Relaxed point defects in RbYTeSe (R3m)

Each is one defect in a periodic cell, named by the atoms that it adds and removes. Nearby atoms may have rearranged, and its site needn't be the most stable one. Unless it was free, the lattice is the bulk crystal's, which may come from another functional.

Se in place of one Rb atom (Rb11Se13Te12Y12, charge -3), loosely relaxed in r2SCAN:
48
Lattice="-8.7277 2.5195 -8.2452 -2.1819 -8.8182 -8.2452 -10.9097 1.2597 8.2452" pbc="T T T"
Y -10.918 -3.812 -12.049
Se -6.567 -6.307 -10.584
Se -13.096 -2.514 -10.58
Se -8.747 -2.534 -10.582
Se -10.948 -6.322 -10.524
Rb -17.579 -5.105 -8.252
Rb -4.268 -5.223 -8.216
Rb -13.129 -5.03 -8.181
Rb -8.738 -5.047 -8.177
Rb -10.792 -1.156 -8.228
Rb -6.657 -1.096 -8.214
Te -13.03 0.04 -5.771
Te -15.389 -3.76 -5.748
Te -6.539 -3.777 -5.662
Te -4.345 -7.581 -5.565
Te -8.773 -7.54 -5.59
Te -10.913 -3.832 -5.592
Te -8.738 0.026 -5.568
Te -19.678 -3.8 -5.474
Y -13.149 -2.459 -3.989
Y -15.252 1.18 -3.985
Y -15.317 -6.282 -3.901
Y -6.584 -6.326 -3.857
Y -8.77 -2.54 -3.858
Y -17.492 -2.538 -3.845
Y -4.373 -2.524 -3.836
Y -10.918 1.253 -3.831
Y -6.578 1.269 -3.806
Y -11.129 -6.426 -3.252
Se -13.415 -4.758 -2.617
Se -17.373 2.099 -2.608
Se -2.214 -1.278 -2.457
Se -8.642 -4.991 -2.354
Se -15.277 -1.263 -2.398
Se -10.954 -1.253 -2.373
Se -13.107 2.476 -2.373
Se -6.544 -1.266 -2.336
Se -11.892 -6.861 -0.683
Rb -11.023 -3.855 -0.006
Rb -6.533 -3.77 -0.005
Rb -13.139 -0.027 0.036
Rb -4.215 0.051 0.018
Rb -8.736 -0.036 0.062
Te -8.769 -2.622 2.497
Te -13.142 -2.571 2.61
Te -15.34 1.244 2.605
Te -10.908 1.264 2.66
Y -10.915 -1.303 4.347

Se in place of one Rb atom (Rb11Se13Te12Y12, charge +2, atomic moments summing to 0.6 μB), loosely relaxed in r2SCAN:
48
Lattice="-8.7277 2.5195 -8.2452 -2.1819 -8.8182 -8.2452 -10.9097 1.2597 8.2452" pbc="T T T"
Te -9.353 -5.628 -14.121
Y -11.04 -3.834 -12.006
Se -8.712 -2.677 -10.711
Se -6.509 -6.239 -10.605
Se -13.126 -2.512 -10.55
Se -10.91 -6.321 -10.511
Rb -10.798 -1.176 -8.274
Rb -4.29 -5.154 -8.186
Rb -8.724 -5.074 -8.2
Rb -15.234 -1.226 -8.176
Rb -6.582 -1.197 -8.193
Rb -17.511 -5.049 -8.122
Rb -13.094 -5.032 -8.141
Te -8.594 0.75 -5.834
Te -10.826 -3.644 -5.672
Te -8.758 -7.57 -5.609
Te -6.622 -3.765 -5.628
Te -15.312 -3.713 -5.642
Te -12.983 0.035 -5.65
Te -4.487 -7.498 -5.523
Y -15.228 -6.194 -3.888
Y -10.939 -6.194 -3.907
Y -4.449 -2.614 -3.905
Y -13.023 -2.474 -3.859
Y -15.183 1.221 -3.921
Y -6.605 -6.309 -3.772
Y -8.714 -2.642 -3.698
Y -17.266 -2.447 -3.689
Y -10.951 1.373 -3.736
Y -6.436 1.202 -3.621
Se -13.076 -4.952 -2.455
Se -10.837 -1.219 -2.405
Se -2.322 -1.159 -2.408
Se -17.281 2.65 -2.406
Se -8.77 -5.025 -2.292
Se -6.556 -1.302 -2.336
Se -15.197 -1.22 -2.317
Se -13.151 2.513 -2.296
Rb -11.012 -3.948 0.068
Rb -13.06 -0.028 0.1
Rb -8.743 -0.042 0.094
Rb -4.285 0.058 0.097
Te -13.105 -2.605 2.647
Te -8.739 -2.62 2.633
Te -15.277 1.235 2.694
Te -10.906 1.232 2.662
Y -10.931 -1.38 4.382
Se -10.889 0.02 6.858

Se in place of one Rb atom (Rb11Se13Te12Y12, charge -2, atomic moments summing to 0.7 μB), relaxed in r2SCAN:
48
Lattice="-8.7277 2.5195 -8.2452 -2.1819 -8.8182 -8.2452 -10.9097 1.2597 8.2452" pbc="T T T"
Y -10.923 -3.799 -12.052
Se -6.563 -6.302 -10.581
Se -13.1 -2.516 -10.581
Se -8.738 -2.535 -10.581
Se -10.934 -6.314 -10.539
Rb -4.33 -5.146 -8.196
Rb -17.655 -5.047 -8.231
Rb -13.127 -5.032 -8.182
Rb -8.741 -5.049 -8.183
Rb -15.277 -1.26 -8.233
Rb -10.805 -1.17 -8.222
Rb -6.622 -1.179 -8.196
Te -15.361 -3.784 -5.707
Te -13.027 0.038 -5.749
Te -4.337 -7.576 -5.575
Te -8.772 -7.54 -5.595
Te -10.912 -3.829 -5.59
Te -6.555 -3.785 -5.645
Te -8.732 0.031 -5.577
Te -19.676 -3.801 -5.514
Y -13.127 -2.438 -3.957
Y -15.221 1.19 -3.954
Y -15.311 -6.296 -3.847
Y -6.569 -6.324 -3.846
Y -17.48 -2.535 -3.84
Y -8.759 -2.526 -3.847
Y -4.383 -2.531 -3.841
Y -10.905 1.263 -3.822
Y -6.569 1.257 -3.809
Y -11.066 -6.392 -3.506
Se -13.334 -4.754 -2.523
Se -17.33 2.166 -2.52
Se -8.676 -5.008 -2.359
Se -15.272 -1.26 -2.395
Se -10.941 -1.26 -2.359
Se -2.233 -1.29 -2.441
Se -13.107 2.493 -2.357
Se -6.547 -1.268 -2.337
Se -12.097 -6.975 -1.015
Rb -11.017 -3.938 0.011
Rb -13.131 -0.021 0.037
Rb -4.233 0.047 0.024
Rb -8.735 -0.033 0.063
Te -8.771 -2.595 2.539
Te -13.113 -2.556 2.614
Te -15.312 1.256 2.612
Te -10.924 1.255 2.667
Y -10.924 -1.293 4.398

Se in place of one Y atom (Rb12Se13Te12Y11, charge +1), loosely relaxed in r2SCAN:
48
Lattice="-8.7277 2.5195 -8.2452 -2.1819 -8.8182 -8.2452 -10.9097 1.2597 8.2452" pbc="T T T"
Y -10.922 -3.79 -12.145
Se -10.924 -6.307 -10.665
Se -6.598 -6.294 -10.618
Se -8.752 -2.569 -10.618
Se -13.053 -2.493 -10.631
Rb -17.506 -5.01 -8.306
Rb -13.13 -5.032 -8.284
Rb -8.714 -5.037 -8.269
Rb -10.926 -1.256 -8.254
Rb -4.37 -5.029 -8.204
Rb -15.282 -1.261 -8.228
Rb -6.543 -1.278 -8.201
Te -4.441 -7.557 -5.658
Te -19.662 -3.791 -5.671
Te -15.284 -3.793 -5.659
Te -8.767 -0.065 -5.655
Te -13.127 -0.022 -5.651
Te -6.541 -3.776 -5.641
Te -8.87 -7.473 -5.545
Te -10.908 -3.937 -5.537
Se -10.897 -6.283 -4.247
Y -17.488 -2.539 -3.886
Y -4.323 -2.495 -3.889
Y -10.948 1.24 -3.876
Y -6.56 1.256 -3.9
Y -15.316 -6.236 -3.774
Y -6.51 -6.23 -3.784
Y -13.18 -2.543 -3.783
Y -8.647 -2.518 -3.784
Y -15.341 1.202 -3.781
Se -13.171 -5.005 -2.388
Se -8.669 -5 -2.412
Se -15.315 -1.283 -2.358
Se -10.92 -1.27 -2.406
Se -2.18 -1.256 -2.377
Se -6.505 -1.237 -2.387
Se -17.468 2.421 -2.375
Se -13.107 2.516 -2.404
Rb -10.912 -3.833 -0.058
Rb -13.078 -7.549 -0.032
Rb -13.078 0.009 -0.032
Rb -8.738 -0.031 -0.035
Rb -4.376 -0.012 -0.007
Te -13.037 -2.469 2.575
Te -8.745 -2.52 2.593
Te -15.2 1.282 2.578
Te -10.772 1.348 2.723
Y -10.878 -1.323 4.474

Se in place of one Y atom (Rb12Se13Te12Y11, charge -1), relaxed in r2SCAN:
48
Lattice="-8.7277 2.5195 -8.2452 -2.1819 -8.8182 -8.2452 -10.9097 1.2597 8.2452" pbc="T T T"
Y -10.917 -3.794 -12.107
Se -10.925 -6.306 -10.625
Se -6.615 -6.286 -10.605
Se -8.755 -2.585 -10.606
Se -13.014 -2.494 -10.587
Rb -17.525 -5.012 -8.316
Rb -10.892 -1.159 -8.263
Rb -13.074 -5.06 -8.191
Rb -8.774 -5.064 -8.207
Rb -4.456 -5.027 -8.158
Rb -6.583 -1.351 -8.158
Rb -15.183 -1.206 -8.16
Te -8.517 -7.624 -5.659
Te -19.659 -3.796 -5.658
Te -15.293 -3.785 -5.654
Te -10.86 -3.56 -5.66
Te -4.394 -7.563 -5.606
Te -6.552 -3.784 -5.57
Te -13.114 -0.011 -5.576
Te -8.747 -0.028 -5.605
Se -10.91 -6.292 -5.529
Y -17.496 -2.542 -3.869
Y -4.326 -2.495 -3.864
Y -6.564 1.261 -3.858
Y -15.285 -6.231 -3.778
Y -13.165 -2.576 -3.757
Y -15.361 1.227 -3.757
Y -10.941 1.242 -3.824
Y -6.528 -6.229 -3.705
Y -8.657 -2.538 -3.702
Se -15.34 -1.299 -2.366
Se -2.177 -1.253 -2.368
Se -13.315 -4.934 -2.289
Se -8.507 -4.911 -2.252
Se -10.922 -1.252 -2.33
Se -6.486 -1.205 -2.339
Se -17.477 2.274 -2.285
Se -13.092 2.506 -2.331
Rb -13.038 -7.529 -0.058
Rb -10.921 -3.852 -0.072
Rb -13.206 -0.062 -0.043
Rb -4.274 -0.029 -0.014
Rb -8.737 0.033 0.055
Te -13.071 -2.533 2.608
Te -8.746 -2.531 2.596
Te -11.152 1.124 2.557
Te -15.278 1.288 2.604
Y -10.858 -1.299 4.471

Se in place of one Y atom (Rb12Se13Te12Y11, charge -3), loosely relaxed in r2SCAN:
48
Lattice="-8.7277 2.5195 -8.2452 -2.1819 -8.8182 -8.2452 -10.9097 1.2597 8.2452" pbc="T T T"
Y -10.905 -3.786 -12.079
Se -10.882 -6.295 -10.58
Se -6.538 -6.282 -10.621
Se -8.718 -2.604 -10.597
Se -13.009 -2.508 -10.591
Rb -17.497 -4.985 -8.336
Rb -4.544 -4.97 -8.154
Rb -15.103 -1.195 -8.184
Rb -10.849 -1.147 -8.225
Rb -8.738 -5.058 -8.146
Rb -6.566 -1.372 -8.145
Rb -12.988 -5.168 -8.03
Te -8.635 -7.562 -5.656
Te -19.625 -3.766 -5.66
Te -15.286 -3.782 -5.712
Te -10.783 -3.51 -5.678
Te -4.322 -7.545 -5.611
Te -6.518 -3.745 -5.565
Te -13.051 0.048 -5.583
Te -8.672 0.086 -5.609
Se -12.339 -6.429 -4.731
Y -14.97 -6.297 -3.935
Y -17.437 -2.58 -3.875
Y -13.046 -2.584 -3.866
Y -15.319 1.335 -3.884
Y -6.617 -6.274 -3.809
Y -8.716 -2.526 -3.791
Y -4.307 -2.494 -3.84
Y -10.882 1.284 -3.836
Y -6.485 1.285 -3.837
Se -15.331 -1.283 -2.503
Se -2.092 -1.255 -2.383
Se -6.445 -1.195 -2.354
Se -10.886 -1.198 -2.335
Se -13.058 2.538 -2.343
Se -8.466 -4.86 -2.234
Se -17.419 2.202 -2.224
Se -13.343 -4.714 -2.099
Rb -13.408 -0.099 -0.252
Rb -12.98 -7.455 -0.108
Rb -10.868 -3.773 -0.056
Rb -8.607 -0.012 0.04
Rb -4.25 0.034 0.026
Te -11.331 0.56 2.227
Te -13.1 -2.577 2.601
Te -8.701 -2.57 2.58
Te -15.257 1.294 2.617
Y -10.792 -1.338 4.495

Se in place of one Y atom (Rb12Se13Te12Y11, charge -5), relaxed in r2SCAN:
48
Lattice="-8.7277 2.5195 -8.2452 -2.1819 -8.8182 -8.2452 -10.9097 1.2597 8.2452" pbc="T T T"
Y -10.859 -3.716 -12.114
Se -10.863 -6.276 -10.657
Se -6.554 -6.261 -10.654
Se -8.699 -2.557 -10.647
Se -13.028 -2.521 -10.632
Rb -17.409 -5.045 -8.318
Rb -10.812 -1.227 -8.264
Rb -8.78 -5.067 -8.199
Rb -13.035 -5.01 -8.242
Rb -15.123 -1.168 -8.2
Rb -4.636 -4.944 -8.09
Rb -6.586 -1.543 -8.099
Te -8.661 -7.56 -5.686
Te -19.623 -3.768 -5.709
Te -15.248 -3.783 -5.734
Te -10.878 -3.718 -5.682
Te -12.993 0.065 -5.688
Te -4.299 -7.53 -5.645
Te -8.671 0.029 -5.646
Te -6.582 -3.796 -5.533
Y -14.801 -6.308 -3.881
Y -17.463 -2.519 -3.924
Y -13.075 -2.531 -3.915
Y -4.309 -2.489 -3.87
Y -15.281 1.289 -3.909
Y -10.862 1.285 -3.886
Y -6.464 1.269 -3.876
Y -6.629 -6.326 -3.829
Y -8.791 -2.585 -3.828
Se -12.295 -7.076 -3.261
Se -15.345 -1.29 -2.619
Se -10.875 -1.186 -2.402
Se -6.516 -1.207 -2.389
Se -13.012 2.505 -2.4
Se -2.262 -1.301 -2.348
Se -8.459 -4.889 -2.236
Se -13.453 -4.389 -2.019
Se -17.097 1.899 -2.029
Rb -13.455 -0.247 -0.247
Rb -12.978 -7.492 -0.123
Rb -10.887 -3.754 -0.077
Rb -8.68 0.044 0.01
Rb -4.292 0.069 -0.019
Te -11.309 1.047 1.935
Te -8.723 -2.485 2.521
Te -13.075 -2.523 2.618
Te -15.259 1.27 2.615
Y -10.693 -0.813 4.354

Se in place of one Y atom (Rb12Se13Te12Y11, charge -2, atomic moments summing to 0.6 μB), relaxed in r2SCAN:
48
Lattice="-8.7277 2.5195 -8.2452 -2.1819 -8.8182 -8.2452 -10.9097 1.2597 8.2452" pbc="T T T"
Y -10.912 -3.793 -12.09
Se -10.91 -6.3 -10.607
Se -6.61 -6.272 -10.591
Se -8.735 -2.598 -10.589
Se -13.007 -2.495 -10.588
Rb -17.511 -5.007 -8.329
Rb -13.061 -5.045 -8.173
Rb -4.46 -5.016 -8.166
Rb -6.574 -1.355 -8.165
Rb -15.155 -1.191 -8.164
Rb -10.874 -1.158 -8.235
Rb -8.817 -5.095 -8.126
Te -19.63 -3.775 -5.65
Te -15.286 -3.796 -5.651
Te -10.824 -3.491 -5.653
Te -8.464 -7.629 -5.646
Te -4.332 -7.558 -5.609
Se -11.293 -6.435 -5.598
Te -6.529 -3.768 -5.573
Te -13.089 -0.003 -5.567
Te -8.709 0.025 -5.608
Y -17.472 -2.533 -3.864
Y -6.555 -6.26 -3.753
Y -15.29 -6.228 -3.76
Y -13.095 -2.579 -3.809
Y -4.331 -2.501 -3.842
Y -15.328 1.289 -3.815
Y -10.91 1.258 -3.827
Y -6.556 1.266 -3.844
Y -8.689 -2.541 -3.74
Se -15.321 -1.289 -2.411
Se -13.32 -4.931 -2.283
Se -2.172 -1.255 -2.347
Se -10.906 -1.232 -2.315
Se -6.48 -1.196 -2.336
Se -17.475 2.266 -2.281
Se -13.07 2.508 -2.321
Se -8.474 -4.892 -2.236
Rb -13.012 -7.513 -0.064
Rb -10.91 -3.842 -0.081
Rb -13.266 -0.097 -0.113
Rb -4.263 -0.016 0.02
Rb -8.718 0.052 0.096
Te -11.328 0.999 2.511
Te -13.07 -2.545 2.618
Te -8.751 -2.531 2.597
Te -15.289 1.287 2.613
Y -10.851 -1.319 4.495

Se in place of one Y atom (Rb12Se13Te12Y11, charge -4, atomic moments summing to 0.6 μB), relaxed in r2SCAN:
48
Lattice="-8.7277 2.5195 -8.2452 -2.1819 -8.8182 -8.2452 -10.9097 1.2597 8.2452" pbc="T T T"
Y -10.863 -3.73 -12.107
Se -10.868 -6.275 -10.636
Se -6.55 -6.269 -10.647
Se -13.02 -2.503 -10.629
Se -8.704 -2.538 -10.645
Rb -17.418 -5.023 -8.302
Rb -8.769 -5.062 -8.182
Rb -13.028 -4.984 -8.239
Rb -15.126 -1.173 -8.19
Rb -10.82 -1.213 -8.238
Rb -4.598 -4.945 -8.106
Rb -6.581 -1.506 -8.106
Te -8.653 -7.57 -5.663
Te -19.619 -3.763 -5.698
Te -15.249 -3.782 -5.703
Te -10.881 -3.706 -5.663
Te -4.293 -7.535 -5.64
Te -13.024 0.042 -5.629
Te -8.675 0.047 -5.644
Te -6.563 -3.786 -5.54
Y -14.92 -6.306 -3.887
Y -13.062 -2.563 -3.876
Y -17.468 -2.524 -3.896
Y -4.314 -2.49 -3.86
Y -15.298 1.309 -3.876
Y -10.866 1.286 -3.875
Y -6.481 1.276 -3.866
Se -12.252 -7.065 -3.751
Y -6.623 -6.311 -3.824
Y -8.779 -2.579 -3.823
Se -15.338 -1.295 -2.548
Se -2.212 -1.276 -2.358
Se -10.884 -1.198 -2.375
Se -6.496 -1.206 -2.385
Se -13.027 2.512 -2.374
Se -8.468 -4.888 -2.233
Se -13.425 -4.569 -2.041
Se -17.219 1.997 -2.044
Rb -12.922 -7.458 -0.231
Rb -13.429 -0.198 -0.229
Rb -10.878 -3.751 -0.056
Rb -8.646 0.029 0.005
Rb -4.281 0.054 0.01
Te -11.303 1.031 1.995
Te -8.718 -2.494 2.542
Te -13.071 -2.521 2.618
Te -15.257 1.28 2.616
Y -10.74 -0.942 4.357

Te in place of one Rb atom (Rb11Se12Te13Y12, charge +1), relaxed in r2SCAN:
48
Lattice="-8.7277 2.5195 -8.2452 -2.1819 -8.8182 -8.2452 -10.9097 1.2597 8.2452" pbc="T T T"
Te -13.076 -5.224 -13.903
Y -10.896 -3.746 -12.028
Se -10.909 -6.32 -10.66
Se -6.611 -6.26 -10.73
Se -13.079 -2.548 -10.656
Se -8.717 -2.528 -10.663
Rb -17.473 -5.131 -8.328
Rb -8.736 -5.026 -8.267
Rb -13.099 -5.036 -8.25
Rb -15.25 -1.303 -8.216
Rb -10.833 -1.155 -8.248
Rb -6.639 -1.125 -8.248
Te -2.18 -7.831 -7.379
Te -8.645 -7.534 -5.702
Te -19.632 -3.968 -5.673
Te -15.363 -3.795 -5.67
Te -10.917 -3.786 -5.694
Te -6.542 -3.785 -5.675
Te -13.069 -0.029 -5.661
Te -8.736 -0.052 -5.578
Y -15.291 -6.332 -3.889
Y -10.95 -6.325 -3.908
Y -13.1 -2.571 -3.915
Y -8.748 -2.575 -3.877
Y -4.326 -2.537 -3.889
Y -15.255 1.297 -3.929
Y -6.642 -6.189 -3.817
Y -17.343 -2.401 -3.793
Y -10.897 1.075 -3.777
Y -6.571 1.074 -3.784
Se -13.111 -5.061 -2.475
Se -17.429 2.52 -2.474
Se -13.026 2.557 -2.487
Se -8.752 -5.067 -2.375
Se -6.541 -1.366 -2.355
Se -2.181 -1.263 -2.44
Se -15.249 -1.217 -2.385
Se -10.928 -1.36 -2.35
Rb -4.308 -0.041 -0.073
Rb -15.292 -3.766 -0.047
Rb -10.911 -3.815 -0.004
Rb -13.101 -0.005 0.006
Rb -8.707 -0.015 0.021
Te -10.923 1.251 2.544
Te -13.081 -2.594 2.597
Te -8.727 -2.535 2.573
Te -15.299 1.222 2.58
Y -10.908 -1.225 4.368

Te in place of one Rb atom (Rb11Se12Te13Y12, charge +3), relaxed in r2SCAN:
48
Lattice="-8.7277 2.5195 -8.2452 -2.1819 -8.8182 -8.2452 -10.9097 1.2597 8.2452" pbc="T T T"
Te -10.917 -6.298 -15.205
Y -10.912 -3.656 -12.02
Se -10.917 -6.304 -10.818
Se -6.561 -6.267 -10.673
Se -13.122 -2.543 -10.671
Se -8.707 -2.546 -10.673
Rb -17.48 -5.14 -8.301
Rb -8.752 -5.055 -8.266
Rb -10.939 -1.224 -8.346
Rb -13.07 -5.014 -8.225
Rb -15.252 -1.249 -8.2
Te -4.375 -7.555 -5.803
Te -19.664 -3.795 -5.798
Te -8.729 -0.004 -5.805
Te -8.633 -7.521 -5.66
Te -15.367 -3.781 -5.662
Te -10.83 -3.717 -5.661
Te -13.053 0.023 -5.675
Te -6.575 -3.798 -5.649
Y -15.241 -6.318 -3.878
Y -10.98 -6.338 -3.887
Y -13.074 -2.552 -3.935
Y -4.34 -2.506 -3.903
Y -15.294 1.291 -3.935
Y -11.02 1.196 -3.773
Y -6.441 1.196 -3.778
Y -6.69 -6.221 -3.727
Y -8.733 -2.684 -3.729
Y -17.268 -2.41 -3.724
Se -13.085 -5.032 -2.454
Se -17.446 2.523 -2.455
Se -10.883 -1.265 -2.423
Se -6.582 -1.275 -2.427
Se -2.178 -1.261 -2.441
Se -15.178 -1.206 -2.393
Se -13.082 2.545 -2.422
Se -8.784 -5.072 -2.306
Rb -15.241 -3.754 -0.089
Rb -11.008 -3.751 -0.057
Rb -17.414 0.019 -0.088
Rb -4.348 -0.047 -0.104
Rb -13.07 0.012 0.025
Rb -8.695 0.007 0.019
Te -10.9 1.268 2.542
Te -13.1 -2.551 2.585
Te -8.773 -2.601 2.58
Te -15.302 1.268 2.584
Y -10.907 -1.221 4.363

Te in place of one Rb atom (Rb11Se12Te13Y12, charge -1), loosely relaxed in r2SCAN:
48
Lattice="-8.7277 2.5195 -8.2452 -2.1819 -8.8182 -8.2452 -10.9097 1.2597 8.2452" pbc="T T T"
Te -12.946 -5.108 -13.78
Y -10.8 -3.758 -12.027
Se -13.059 -2.54 -10.655
Se -6.542 -6.282 -10.611
Se -8.661 -2.472 -10.605
Se -10.876 -6.303 -10.543
Rb -17.603 -5.045 -8.226
Rb -13.09 -5.003 -8.227
Rb -8.692 -4.989 -8.233
Rb -15.227 -1.314 -8.24
Rb -10.809 -1.015 -8.214
Te -15.293 -3.802 -5.656
Te -6.514 -3.794 -5.685
Te -10.883 -3.729 -5.708
Te -8.725 -7.526 -5.642
Te -19.644 -3.806 -5.577
Te -13.062 0.041 -5.631
Te -8.701 -0.02 -5.514
Y -10.921 -6.269 -3.89
Y -6.556 -6.292 -3.872
Y -17.441 -2.537 -3.854
Y -13.096 -2.503 -3.907
Y -8.719 -2.546 -3.861
Y -4.349 -2.541 -3.902
Y -15.272 1.256 -3.869
Y -15.237 -6.286 -3.775
Y -10.875 1.184 -3.762
Y -6.535 1.252 -3.825
Se -13.022 -4.952 -2.515
Se -2.123 -1.296 -2.523
Se -17.423 2.535 -2.469
Se -8.697 -5.067 -2.391
Se -6.537 -1.333 -2.398
Se -15.269 -1.248 -2.379
Se -13.079 2.535 -2.381
Se -10.909 -1.323 -2.333
Rb -10.989 -3.976 0.015
Rb -15.189 -3.909 -0.004
Rb -13.121 -0.022 0.029
Rb -8.746 -0.037 0.026
Rb -4.681 -0.001 -0.009
Rb -17.51 0.174 0.038
Te -1.38 0.111 0.114
Te -8.698 -2.56 2.546
Te -13.056 -2.552 2.597
Te -15.248 1.271 2.633
Te -10.904 1.287 2.571
Y -10.837 -1.245 4.332

Te in place of one Rb atom (Rb11Se12Te13Y12, charge -3), loosely relaxed in r2SCAN:
48
Lattice="-8.7277 2.5195 -8.2452 -2.1819 -8.8182 -8.2452 -10.9097 1.2597 8.2452" pbc="T T T"
Te -13.094 -5.038 -13.683
Y -10.936 -3.796 -12.022
Se -13.123 -2.519 -10.564
Se -8.695 -2.515 -10.59
Se -10.91 -6.314 -10.504
Se -6.553 -6.291 -10.539
Te -2.946 -8.336 -8.776
Rb -8.725 -5.038 -8.257
Rb -17.7 -5.047 -8.199
Rb -13.136 -5.021 -8.182
Rb -15.262 -1.326 -8.192
Rb -6.622 -1.063 -8.198
Rb -10.73 -0.946 -8.205
Te -10.846 -3.674 -5.789
Te -8.684 -7.567 -5.699
Te -6.627 -3.83 -5.711
Te -13.062 0.115 -5.697
Te -15.316 -3.876 -5.587
Te -19.672 -3.832 -5.498
Te -8.71 0.059 -5.505
Y -4.468 -2.589 -3.978
Y -13.11 -2.4 -4.009
Y -10.881 -6.252 -3.939
Y -15.298 1.249 -3.898
Y -6.539 -6.316 -3.814
Y -17.453 -2.584 -3.833
Y -8.76 -2.495 -3.847
Y -6.502 1.23 -3.778
Y -10.909 1.293 -3.771
Y -15.033 -6.432 -3.323
Se -12.811 -4.709 -2.684
Se -2.332 -1.651 -2.638
Se -17.399 2.502 -2.538
Se -8.727 -5.037 -2.374
Se -15.278 -1.227 -2.392
Se -6.56 -1.321 -2.337
Se -10.933 -1.247 -2.345
Se -13.169 2.5 -2.306
Rb -11.097 -4.125 0.032
Rb -15.201 -3.875 0.007
Rb -4.193 -0.005 -0.019
Rb -8.749 -0.062 0.056
Rb -13.13 -0.04 0.062
Te -13.093 -2.624 2.55
Te -8.75 -2.609 2.553
Te -10.935 1.265 2.647
Te -15.234 1.293 2.686
Y -10.929 -1.305 4.35

Te in place of one Rb atom (Rb11Se12Te13Y12, charge +2, atomic moments summing to 0.6 μB), loosely relaxed in r2SCAN:
48
Lattice="-8.7277 2.5195 -8.2452 -2.1819 -8.8182 -8.2452 -10.9097 1.2597 8.2452" pbc="T T T"
Te -10.838 -6.252 -14.782
Y -10.909 -3.711 -12.078
Se -10.913 -6.301 -10.763
Se -6.557 -6.297 -10.67
Se -13.097 -2.524 -10.676
Se -8.732 -2.531 -10.67
Rb -10.938 -1.194 -8.366
Rb -17.503 -5.143 -8.33
Rb -8.739 -5.047 -8.273
Rb -13.075 -5.009 -8.239
Rb -15.265 -1.255 -8.213
Te -19.411 -3.652 -5.751
Te -8.639 -7.537 -5.687
Te -4.554 -7.515 -5.748
Te -15.347 -3.776 -5.679
Te -10.844 -3.714 -5.689
Te -8.787 -0.179 -5.749
Te -13.07 0.015 -5.687
Te -6.567 -3.793 -5.64
Y -15.254 -6.315 -3.9
Y -10.965 -6.33 -3.905
Y -13.077 -2.546 -3.93
Y -4.336 -2.504 -3.926
Y -15.289 1.285 -3.928
Y -11.007 1.204 -3.801
Y -6.485 1.225 -3.834
Y -6.654 -6.234 -3.737
Y -8.727 -2.646 -3.739
Y -17.306 -2.433 -3.722
Se -13.092 -5.031 -2.488
Se -2.186 -1.263 -2.487
Se -17.448 2.516 -2.488
Se -10.904 -1.259 -2.406
Se -6.553 -1.263 -2.432
Se -15.195 -1.215 -2.38
Se -13.088 2.523 -2.405
Se -8.783 -5.071 -2.314
Rb -15.221 -3.805 -0.088
Rb -11.023 -3.771 -0.084
Rb -4.32 -0.059 -0.122
Rb -17.453 0.057 -0.088
Rb -13.073 0.011 0.012
Rb -8.692 0 0.005
Te -15.318 1.272 2.55
Te -10.902 1.268 2.525
Te -13.104 -2.568 2.55
Te -8.758 -2.584 2.566
Y -10.913 -1.234 4.344

Te in place of one Rb atom (Rb11Se12Te13Y12, charge -2, atomic moments summing to 0.6 μB), relaxed in r2SCAN:
48
Lattice="-8.7277 2.5195 -8.2452 -2.1819 -8.8182 -8.2452 -10.9097 1.2597 8.2452" pbc="T T T"
Y -10.93 -3.794 -12.043
Se -6.561 -6.291 -10.563
Se -13.131 -2.55 -10.574
Se -8.705 -2.527 -10.581
Se -10.913 -6.309 -10.536
Rb -17.65 -5.052 -8.187
Rb -13.137 -5.053 -8.18
Rb -8.738 -5.055 -8.238
Rb -4.302 -5.116 -8.222
Rb -15.272 -1.305 -8.195
Rb -10.816 -1.174 -8.196
Rb -6.591 -1.118 -8.186
Te -8.701 -7.57 -5.673
Te -6.622 -3.829 -5.689
Te -10.885 -3.742 -5.712
Te -13.055 0.101 -5.708
Te -15.304 -3.86 -5.588
Te -8.73 0.041 -5.57
Te -4.366 -7.55 -5.51
Te -19.681 -3.811 -5.548
Y -13.119 -2.385 -3.981
Y -10.891 -6.301 -3.857
Y -4.47 -2.592 -3.938
Y -15.275 1.237 -3.893
Y -6.548 -6.325 -3.819
Y -17.468 -2.567 -3.841
Y -8.766 -2.499 -3.849
Y -6.532 1.241 -3.809
Y -10.897 1.289 -3.803
Y -15.117 -6.394 -3.5
Se -12.851 -4.694 -2.564
Se -2.366 -1.619 -2.494
Se -17.358 2.462 -2.489
Se -8.728 -5.042 -2.362
Se -15.276 -1.242 -2.389
Se -10.925 -1.229 -2.358
Se -6.57 -1.299 -2.346
Se -13.137 2.497 -2.328
Te -13.739 -7.007 -0.845
Rb -4.182 0.022 -0.01
Rb -10.988 -3.954 0.06
Rb -13.121 -0.025 0.06
Rb -8.741 -0.038 0.055
Te -13.093 -2.581 2.592
Te -8.759 -2.575 2.584
Te -10.924 1.246 2.673
Te -15.233 1.278 2.691
Y -10.926 -1.288 4.424
